Relaxed surfaces of CO2Sc3 (C2/m)

Miller indices refer to the conventional cell with roughly a = 5.5 Å, b = 9.6 Å, c = 5.5 Å, beta = 109.5°. A slab's termination, or an adsorbate's site, needn't be the most stable one. Unless it was free, the lattice is the bulk crystal's, which may come from another functional.

A (10-1) slab (10 C, 20 O and 30 Sc atoms), relaxed in r2SCAN:
60
Lattice="6.3998 0 0 0 9.5969 0 0 0 24.0221" pbc="T T F"
Sc 1.536 0 7.544
O 3.222 1.625 7.532
C 6.383 1.622 7.476
O 3.24 4.798 7.498
O 6.335 4.798 7.545
O 3.222 7.972 7.532
C 6.383 7.974 7.476
Sc 4.843 0 7.559
Sc 1.584 3.169 7.585
Sc 4.841 3.153 7.586
Sc 1.584 6.428 7.585
Sc 4.841 6.444 7.586
O 1.593 0 9.718
O 4.803 0 9.714
Sc 0.031 1.623 9.739
C 1.598 3.196 9.738
O 4.805 3.2 9.709
C 1.598 6.401 9.738
O 4.805 6.397 9.709
Sc 0.031 7.974 9.739
Sc 3.172 1.62 9.8
Sc 0.061 4.798 9.791
Sc 3.144 4.798 9.772
Sc 3.172 7.977 9.8
Sc 1.654 0 12.02
Sc 4.746 0 12.003
O 0 1.593 12.011
C 3.2 1.602 12.011
Sc 1.627 3.166 11.982
Sc 4.773 3.166 12.041
O 0 4.798 12.011
O 3.2 4.798 12.011
Sc 1.627 6.431 11.982
Sc 4.773 6.431 12.041
O 0 8.004 12.011
C 3.2 7.995 12.011
Sc 3.227 1.62 14.222
Sc 3.256 4.798 14.25
Sc 6.338 4.798 14.232
Sc 3.227 7.977 14.222
O 1.597 0 14.309
O 4.807 0 14.305
Sc 6.369 1.623 14.284
O 1.595 3.2 14.313
C 4.802 3.196 14.284
O 1.595 6.397 14.313
C 4.802 6.401 14.284
Sc 6.369 7.974 14.284
Sc 1.559 3.153 16.436
Sc 4.816 3.169 16.437
Sc 1.559 6.444 16.436
Sc 4.816 6.428 16.437
Sc 1.557 0 16.463
Sc 4.864 0 16.478
C 0.017 1.622 16.546
O 3.178 1.625 16.49
O 0.065 4.798 16.478
O 3.159 4.798 16.524
C 0.017 7.974 16.546
O 3.178 7.972 16.49

A (021) slab (12 C, 24 O and 36 Sc atoms), relaxed in r2SCAN:
72
Lattice="5.5407 0 0 1.8514 14.1875 0 0 0 25.5022" pbc="T T F"
O 5.246 3.144 7.634
Sc 4.467 1.249 7.843
Sc 5.359 8.219 7.836
O 4.472 6.293 8.208
O 5.387 13.352 8.211
Sc 3.738 4.191 8.385
Sc 4.618 11.346 8.411
C 3.73 9.268 8.641
C 2.777 2.159 8.668
Sc 1.9 0.135 9.064
Sc 2.807 7.229 9.058
Sc 0.933 3.09 9.285
O 1.932 5.138 9.285
O 2.874 12.219 9.304
Sc 1.918 10.18 9.435
C 5.528 1.065 9.749
C 6.453 8.161 9.732
Sc 5.627 6.128 10.081
Sc 6.556 13.22 10.069
O 4.605 4.096 10.339
O 5.528 11.202 10.362
Sc 3.7 2.041 10.689
Sc 4.649 9.142 10.663
O 2.758 0.024 11.007
O 3.684 7.111 11.001
Sc 2.746 5.04 11.345
Sc 3.682 12.138 11.359
O 1.854 2.994 11.588
O 2.767 10.089 11.571
Sc 0.872 0.948 11.842
Sc 1.804 8.037 11.844
C 0.92 6.014 12.143
C 1.842 13.114 12.154
Sc 5.538 4.016 12.455
Sc 6.456 11.116 12.465
O 4.618 1.924 12.751
O 5.544 9.018 12.751
Sc 4.632 6.919 13.037
Sc 5.55 14.019 13.047
C 3.705 4.922 13.348
C 4.628 12.022 13.359
Sc 2.824 2.9 13.66
Sc 3.743 9.999 13.658
O 1.842 0.854 13.914
O 2.781 7.946 13.932
Sc 1.866 5.897 14.144
Sc 2.801 12.995 14.157
O 0.938 3.824 14.495
O 1.863 10.925 14.501
Sc 5.537 1.807 14.813
Sc 6.44 8.894 14.839
O 5.56 6.834 15.14
O 6.483 13.939 15.164
Sc 4.532 4.815 15.433
Sc 5.461 11.908 15.421
C 3.709 2.783 15.754
C 4.635 9.875 15.77
Sc 3.629 7.855 16.067
Sc 2.763 0.758 16.217
O 2.674 5.817 16.199
O 3.615 12.898 16.217
Sc 1.796 3.713 16.438
Sc 2.74 10.807 16.444
C 0.919 1.689 16.834
C 1.818 8.767 16.861
Sc 0.929 6.69 17.092
Sc 1.81 13.845 17.117
O 5.701 4.683 17.291
O 6.617 11.743 17.294
Sc 4.769 2.599 17.659
Sc 5.729 9.817 17.666
O 3.991 0.704 17.869

A (131) slab (8 C, 16 O and 24 Sc atoms), relaxed in RPBE:
48
Lattice="7.2524 0 0 2.9084 8.698 0 0 0 21.872" pbc="T T F"
O 4.034 1.072 7.506
C 6.894 2.516 7.482
O 2.557 4.034 7.525
C 5.428 5.446 7.487
O 8.387 6.908 7.51
O 3.942 8.311 7.539
Sc 6.19 0.437 7.606
Sc 1.78 1.839 7.603
Sc 4.777 3.286 7.585
Sc 7.563 4.681 7.565
Sc 3.341 6.13 7.606
Sc 6.184 7.566 7.603
O 3.272 6.159 9.735
O 6.174 0.369 9.755
Sc 3.934 1.062 9.801
C 1.819 1.815 9.777
Sc 6.951 2.529 9.769
O 4.74 3.267 9.775
Sc 2.536 3.939 9.835
O 7.624 4.714 9.758
Sc 5.474 5.482 9.768
Sc 8.308 6.904 9.832
C 6.178 7.605 9.781
Sc 4.071 8.374 9.816
Sc 1.837 1.864 12.037
Sc 6.226 7.597 12.04
Sc 6.152 0.321 12.104
O 4.002 1.089 12.114
O 6.886 2.536 12.097
Sc 4.674 3.274 12.103
C 2.554 3.988 12.095
Sc 7.691 4.741 12.071
O 5.452 5.434 12.117
Sc 3.211 6.127 12.056
C 8.356 6.896 12.091
O 4.01 8.342 12.137
Sc 4.063 1.122 14.307
O 1.816 1.769 14.347
Sc 6.848 2.517 14.287
Sc 2.593 3.964 14.269
Sc 5.435 5.366 14.266
O 3.339 6.19 14.333
Sc 8.35 6.935 14.269
Sc 3.941 8.371 14.266
C 6.198 0.357 14.385
C 4.731 3.287 14.39
O 7.591 4.731 14.366
O 6.147 7.593 14.362

A (131) slab with N added as an adsorbate (8 C, 1 N, 16 O and 24 Sc atoms), relaxed in RPBE with the first 24 atoms held:
49
Lattice="7.2524 0 0 2.9084 8.698 0 0 0 21.872" pbc="T T F"
C 6.894 2.516 6.232
C 5.428 5.446 6.237
O 4.034 1.072 6.256
Sc 4.777 3.286 6.335
O 2.557 4.034 6.275
Sc 7.563 4.681 6.315
O 8.387 6.908 6.26
O 3.942 8.311 6.289
Sc 6.19 0.437 6.356
Sc 1.78 1.839 6.353
Sc 3.341 6.13 6.356
Sc 6.184 7.566 6.353
O 6.174 0.369 8.505
C 1.819 1.815 8.527
Sc 6.951 2.529 8.519
O 4.74 3.267 8.525
O 7.624 4.714 8.508
Sc 5.474 5.482 8.518
O 3.272 6.159 8.485
C 6.178 7.605 8.531
Sc 3.934 1.062 8.551
Sc 2.536 3.939 8.585
Sc 8.308 6.904 8.582
Sc 4.071 8.374 8.566
Sc 1.807 1.87 10.796
O 6.908 2.529 10.816
C 2.534 3.996 10.848
Sc 7.678 4.741 10.847
O 5.452 5.452 10.839
Sc 3.219 6.134 10.815
C 8.362 6.896 10.842
Sc 6.218 7.576 10.796
Sc 6.156 0.329 10.87
O 3.991 1.07 10.881
Sc 4.695 3.288 10.9
O 4.006 8.349 10.9
C 4.718 3.262 12.975
Sc 2.562 3.992 13.026
Sc 8.372 6.932 13.017
Sc 3.936 8.378 13.032
Sc 4.062 1.061 13.071
O 1.8 1.782 13.119
O 7.647 4.737 13.08
O 3.328 6.186 13.082
O 6.147 7.599 13.106
C 6.191 0.353 13.15
Sc 6.821 2.528 13.203
Sc 5.448 5.34 13.16
N 5.09 3.544 14.28

A (131) slab with N added as an adsorbate (8 C, 1 N, 16 O and 24 Sc atoms), relaxed in RPBE with the first 24 atoms held:
49
Lattice="7.2524 0 0 2.9084 8.698 0 0 0 21.872" pbc="T T F"
C 6.894 2.516 6.232
C 5.428 5.446 6.237
O 4.034 1.072 6.256
Sc 4.777 3.286 6.335
O 2.557 4.034 6.275
Sc 7.563 4.681 6.315
O 8.387 6.908 6.26
O 3.942 8.311 6.289
Sc 6.19 0.437 6.356
Sc 1.78 1.839 6.353
Sc 3.341 6.13 6.356
Sc 6.184 7.566 6.353
O 6.174 0.369 8.505
C 1.819 1.815 8.527
Sc 6.951 2.529 8.519
O 4.74 3.267 8.525
O 7.624 4.714 8.508
Sc 5.474 5.482 8.518
O 3.272 6.159 8.485
C 6.178 7.605 8.531
Sc 3.934 1.062 8.551
Sc 2.536 3.939 8.585
Sc 8.308 6.904 8.582
Sc 4.071 8.374 8.566
O 4.302 1.209 10.584
O 3.81 8.175 10.708
Sc 1.805 1.864 10.791
Sc 3.194 6.12 10.849
O 6.953 2.545 10.885
C 2.547 3.962 10.893
Sc 7.681 4.75 10.888
O 5.447 5.431 10.897
C 8.309 6.888 10.863
Sc 6.182 7.699 10.9
Sc 6.174 0.306 10.955
Sc 4.692 3.243 10.965
O 2.528 0.593 12.167
O 7.585 4.754 13.033
Sc 5.494 5.418 13.129
O 3.333 6.168 13.112
Sc 8.266 6.907 13.141
C 6.237 0.338 13.184
C 4.732 3.247 13.205
Sc 2.582 3.968 13.188
Sc 4.03 8.237 13.185
Sc 6.903 2.509 13.262
Sc 4.057 1.055 13.407
N 6.225 7.341 13.521
O 1.608 2.323 13.856

A (10-1) slab (8 C, 16 O and 24 Sc atoms), relaxed in RPBE:
48
Lattice="6.4898 0 0 0 9.7194 0 0 0 21.8724" pbc="T T F"
C 6.469 1.64 7.484
O 3.267 1.653 7.526
O 3.281 4.86 7.489
O 6.418 4.86 7.539
O 3.267 8.067 7.526
C 6.469 8.08 7.484
Sc 1.538 0 7.565
Sc 4.918 0 7.586
Sc 1.6 3.2 7.602
Sc 4.911 3.186 7.607
Sc 1.6 6.52 7.602
Sc 4.911 6.534 7.607
O 1.611 0 9.76
O 4.863 0 9.757
Sc 3.202 1.647 9.835
Sc 0.034 1.652 9.771
C 1.616 3.236 9.778
O 4.869 3.241 9.754
Sc 0.072 4.86 9.819
Sc 3.173 4.86 9.792
C 1.616 6.484 9.778
O 4.869 6.479 9.754
Sc 0.034 8.068 9.771
Sc 3.202 8.073 9.835
Sc 1.656 3.213 12.037
Sc 1.656 6.506 12.037
Sc 1.685 0 12.081
Sc 4.785 0 12.053
C 3.241 1.624 12.095
O 6.478 1.619 12.118
Sc 4.823 3.208 12.102
O 3.246 4.86 12.113
O 6.485 4.86 12.115
Sc 4.823 6.511 12.102
C 3.241 8.095 12.095
O 6.478 8.1 12.118
O 4.929 0 14.333
Sc 3.257 1.66 14.27
Sc 6.436 1.674 14.265
O 1.591 3.207 14.346
Sc 3.32 4.86 14.307
Sc 6.43 4.86 14.287
O 1.591 6.513 14.346
Sc 6.436 8.046 14.265
Sc 3.257 8.06 14.27
O 1.576 0 14.383
C 4.878 3.22 14.388
C 4.878 6.499 14.388

A (10-1) slab with N added as an adsorbate (8 C, 1 N, 16 O and 24 Sc atoms), relaxed in RPBE with the first 24 atoms held:
49
Lattice="6.4898 0 0 0 9.7194 0 0 0 21.8724" pbc="T T F"
C 6.469 1.64 6.234
O 3.281 4.86 6.239
C 6.469 8.08 6.234
Sc 1.538 0 6.315
Sc 4.918 0 6.336
O 3.267 1.653 6.276
O 6.418 4.86 6.289
O 3.267 8.067 6.276
Sc 1.6 3.2 6.352
Sc 4.911 3.186 6.357
Sc 1.6 6.52 6.352
Sc 4.911 6.534 6.357
O 1.611 0 8.51
O 4.863 0 8.507
Sc 0.034 1.652 8.521
C 1.616 3.236 8.528
O 4.869 3.241 8.504
Sc 3.173 4.86 8.542
C 1.616 6.484 8.528
O 4.869 6.479 8.504
Sc 0.034 8.068 8.521
Sc 3.202 1.647 8.585
Sc 0.072 4.86 8.569
Sc 3.202 8.073 8.585
C 3.226 1.612 10.842
O 6.487 1.597 10.834
Sc 1.633 3.205 10.796
O 0 4.874 10.833
Sc 1.642 6.5 10.787
C 3.237 8.093 10.849
Sc 1.67 9.718 10.84
Sc 4.791 9.715 10.812
Sc 4.843 3.204 10.897
O 3.233 4.866 10.869
Sc 4.829 6.509 10.862
O 6.473 8.096 10.877
Sc 3.246 1.625 13.021
C 4.855 3.233 12.973
Sc 6.424 8.039 13.026
Sc 3.263 8.063 13.022
O 1.577 0.026 13.122
O 1.637 3.206 13.072
Sc 3.286 4.909 13.057
O 1.586 6.487 13.104
O 4.916 9.713 13.083
Sc 6.445 1.704 13.162
Sc 6.408 4.83 13.189
C 4.869 6.501 13.151
N 5.326 3.154 14.274
